Relaxed crystal structures

Cu2Ti3O7 (P-1), relaxed in r2SCANh:
{"group": "P-1", "cell": {"a": 8.765, "b": 3.729, "c": 9.208, "alpha": 89.88, "beta": 103.2, "gamma": 90.19}, "sites": [["Cu", "1e", 0.5, 0.5, 0], ["Cu", "1f", 0.5, 0, 0.5], ["Cu", "2i", 0.6108, 0.5113, 0.7281], ["Ti", "2i", 0.0321, 0.2495, 0.2881], ["Ti", "2i", 0.2425, 0.2494, 0.6762], ["Ti", "2i", 0.1455, 0.2509, 0.9846], ["O", "2i", 0.2096, 0.2456, 0.1918], ["O", "2i", 0.137, 0.2533, 0.4721], ["O", "2i", 0.4389, 0.2448, 0.6484], ["O", "2i", 0.3192, 0.2622, 0.9094], ["O", "2i", 0.0229, 0.2508, 0.7567], ["O", "2i", 0.8101, 0.2469, 0.3121], ["O", "2i", 0.9168, 0.2487, 0.04]]}

MnTi2O6 (C2/m), relaxed in r2SCAN+U:
{"group": "C2/m", "cell": {"a": 10.102, "b": 3.758, "c": 11.283, "beta": 111.71}, "sites": [["Mn", "4i", 0.1129, 0, 0.1219], ["Ti", "4i", 0.8625, 0, 0.2054], ["Ti", "4i", 0.1232, 0, 0.4537], ["O", "4i", 0.9137, 0, 0.0528], ["O", "4i", 0.3161, 0, 0.1897], ["O", "4i", 0.6528, 0, 0.1352], ["O", "4i", 0.0771, 0, 0.2729], ["O", "4i", 0.9138, 0, 0.3874], ["O", "4i", 0.6658, 0, 0.4712]]}

NiTi7O16 (P21/m), relaxed in r2SCAN+U:
{"group": "P2_1/m", "cell": {"a": 7.541, "b": 7.54, "c": 9.487, "beta": 89.95}, "sites": [["Ni", "2e", 0.875, 0.75, 0.8738], ["Ti", "2e", 0.3808, 0.75, 0.8657], ["Ti", "2e", 0.8754, 0.25, 0.8907], ["Ti", "2e", 0.3751, 0.25, 0.8814], ["Ti", "4f", 0.1237, -0.0016, 0.3674], ["Ti", "4f", 0.6278, -0.0034, 0.3771], ["O", "2e", 0.8735, 0.75, 0.0694], ["O", "2e", 0.8769, 0.75, 0.6781], ["O", "2e", 0.3766, 0.75, 0.0729], ["O", "2e", 0.3739, 0.75, 0.6625], ["O", "2e", 0.8788, 0.25, 0.094], ["O", "2e", 0.8783, 0.25, 0.6795], ["O", "2e", 0.3701, 0.25, 0.0926], ["O", "2e", 0.3717, 0.25, 0.6689], ["O", "4f", 0.125, 0.0033, 0.1589], ["O", "4f", 0.1237, 0.004, 0.5807], ["O", "4f", 0.6249, -0.002, 0.1678], ["O", "4f", 0.626, 0.0024, 0.5846]]}

Ti2GeO6 (C2/m), relaxed in r2SCAN+U:
{"group": "C2/m", "cell": {"a": 10.253, "b": 3.738, "c": 11.228, "beta": 111.28}, "sites": [["Ge", "4i", 0.1155, 0, 0.1218], ["Ti", "4i", 0.8652, 0, 0.2061], ["Ti", "4i", 0.1232, 0, 0.4534], ["O", "4i", 0.9184, 0, 0.0548], ["O", "4i", 0.3125, 0, 0.1883], ["O", "4i", 0.6568, 0, 0.1354], ["O", "4i", 0.0776, 0, 0.2725], ["O", "4i", 0.9174, 0, 0.3877], ["O", "4i", 0.6677, 0, 0.473]]}

MnTi3O8 (P2/m), relaxed in r2SCAN+U:
{"group": "P2/m", "cell": {"a": 12.059, "b": 3.741, "c": 6.48, "beta": 106.82}, "sites": [["Mn", "2m", 0.1018, 0, 0.6812], ["Ti", "2n", 0.6016, 0.5, 0.7098], ["Ti", "2m", 0.1897, 0, 0.2567], ["Ti", "2n", 0.6991, 0.5, 0.2862], ["O", "2m", 0.1314, 0, 0.9799], ["O", "2n", 0.633, 0.5, 0.0064], ["O", "2m", 0.2581, 0, 0.6545], ["O", "2n", 0.7674, 0.5, 0.6665], ["O", "2m", 0.0575, 0, 0.373], ["O", "2n", 0.5611, 0.5, 0.3739], ["O", "2m", 0.3599, 0, 0.2898], ["O", "2n", 0.8676, 0.5, 0.3096]]}

MnTi4O10 (I41/a), relaxed in r2SCAN+U:
{"group": "I4_1/a", "origin": 1, "cell": {"a": 8.436, "c": 9.454}, "sites": [["Mn", "4a", 0, 0, 0], ["Ti", "16f", 0.1999, 0.6011, 0.0042], ["O", "8e", 0, 0, 0.1999], ["O", "16f", 0.1989, 0.5975, 0.2145], ["O", "16f", 0.1978, 0.6008, 0.795]]}

CoTi3TaO10 (C2/m), relaxed in r2SCAN:
{"group": "C2/m", "cell": {"a": 10.163, "b": 3.819, "c": 18.828, "beta": 111.63}, "sites": [["Co", "4i", 0.107, 0, 0.072], ["Ta", "4i", 0.8548, 0, 0.1191], ["Ti", "4i", 0.1242, 0, 0.2714], ["Ti", "4i", 0.8715, 0, 0.326], ["Ti", "4i", 0.1258, 0, 0.473], ["O", "4i", 0.9087, 0, 0.0308], ["O", "4i", 0.3116, 0, 0.1144], ["O", "4i", 0.6475, 0, 0.0798], ["O", "4i", 0.0745, 0, 0.1644], ["O", "4i", 0.9104, 0, 0.2316], ["O", "4i", 0.6637, 0, 0.2823], ["O", "4i", 0.3309, 0, 0.3156], ["O", "4i", 0.0809, 0, 0.3652], ["O", "4i", 0.9151, 0, 0.4333], ["O", "4i", 0.6662, 0, 0.4826]]}

Ti4TcO10 (I41/a), relaxed in r2SCAN:
{"group": "I4_1/a", "origin": 1, "cell": {"a": 8.534, "c": 9.551}, "sites": [["Tc", "4a", 0, 0, 0], ["Ti", "16f", 0.2023, 0.5999, 0.0001], ["O", "8e", 0, 0, 0.21], ["O", "16f", 0.2032, 0.6032, 0.2091], ["O", "16f", 0.1986, 0.5994, 0.7926]]}

CoTi3TaO10 (P-1), relaxed in r2SCAN+U:
{"group": "P-1", "cell": {"a": 3.798, "b": 5.541, "c": 17.933, "alpha": 93.39, "beta": 95.94, "gamma": 109.61}, "sites": [["Co", "2i", 0.1442, 0.1561, 0.0737], ["Ti", "2i", 0.1245, 0.5769, 0.6721], ["Ti", "2i", 0.1284, 0.7767, 0.4752], ["Ti", "2i", 0.1332, 0.9791, 0.2777], ["Ta", "2i", 0.1233, 0.3814, 0.8743], ["O", "2i", 0.0808, 0.4004, 0.7631], ["O", "2i", 0.0826, 0.5961, 0.5654], ["O", "2i", 0.0843, 0.2072, 0.9642], ["O", "2i", 0.0848, 0.7933, 0.368], ["O", "2i", 0.0869, 0.9884, 0.1713], ["O", "2i", 0.3257, 0.9467, 0.7122], ["O", "2i", 0.3273, 0.7566, 0.9158], ["O", "2i", 0.3292, 0.1458, 0.5154], ["O", "2i", 0.3328, 0.3455, 0.3181], ["O", "2i", 0.3367, 0.542, 0.1206]]}

MnTi3GeO10 (C2/m), relaxed in r2SCAN+U:
{"group": "C2/m", "cell": {"a": 10.073, "b": 3.761, "c": 18.793, "beta": 111.78}, "sites": [["Mn", "4i", 0.1197, 0, 0.0732], ["Ge", "4i", 0.8669, 0, 0.121], ["Ti", "4i", 0.1208, 0, 0.2714], ["Ti", "4i", 0.8717, 0, 0.3212], ["Ti", "4i", 0.1226, 0, 0.4739], ["O", "4i", 0.916, 0, 0.0322], ["O", "4i", 0.3235, 0, 0.1129], ["O", "4i", 0.6661, 0, 0.0826], ["O", "4i", 0.0697, 0, 0.1609], ["O", "4i", 0.9077, 0, 0.2275], ["O", "4i", 0.6616, 0, 0.2794], ["O", "4i", 0.3307, 0, 0.3143], ["O", "4i", 0.0799, 0, 0.363], ["O", "4i", 0.9138, 0, 0.4325], ["O", "4i", 0.6649, 0, 0.4808]]}
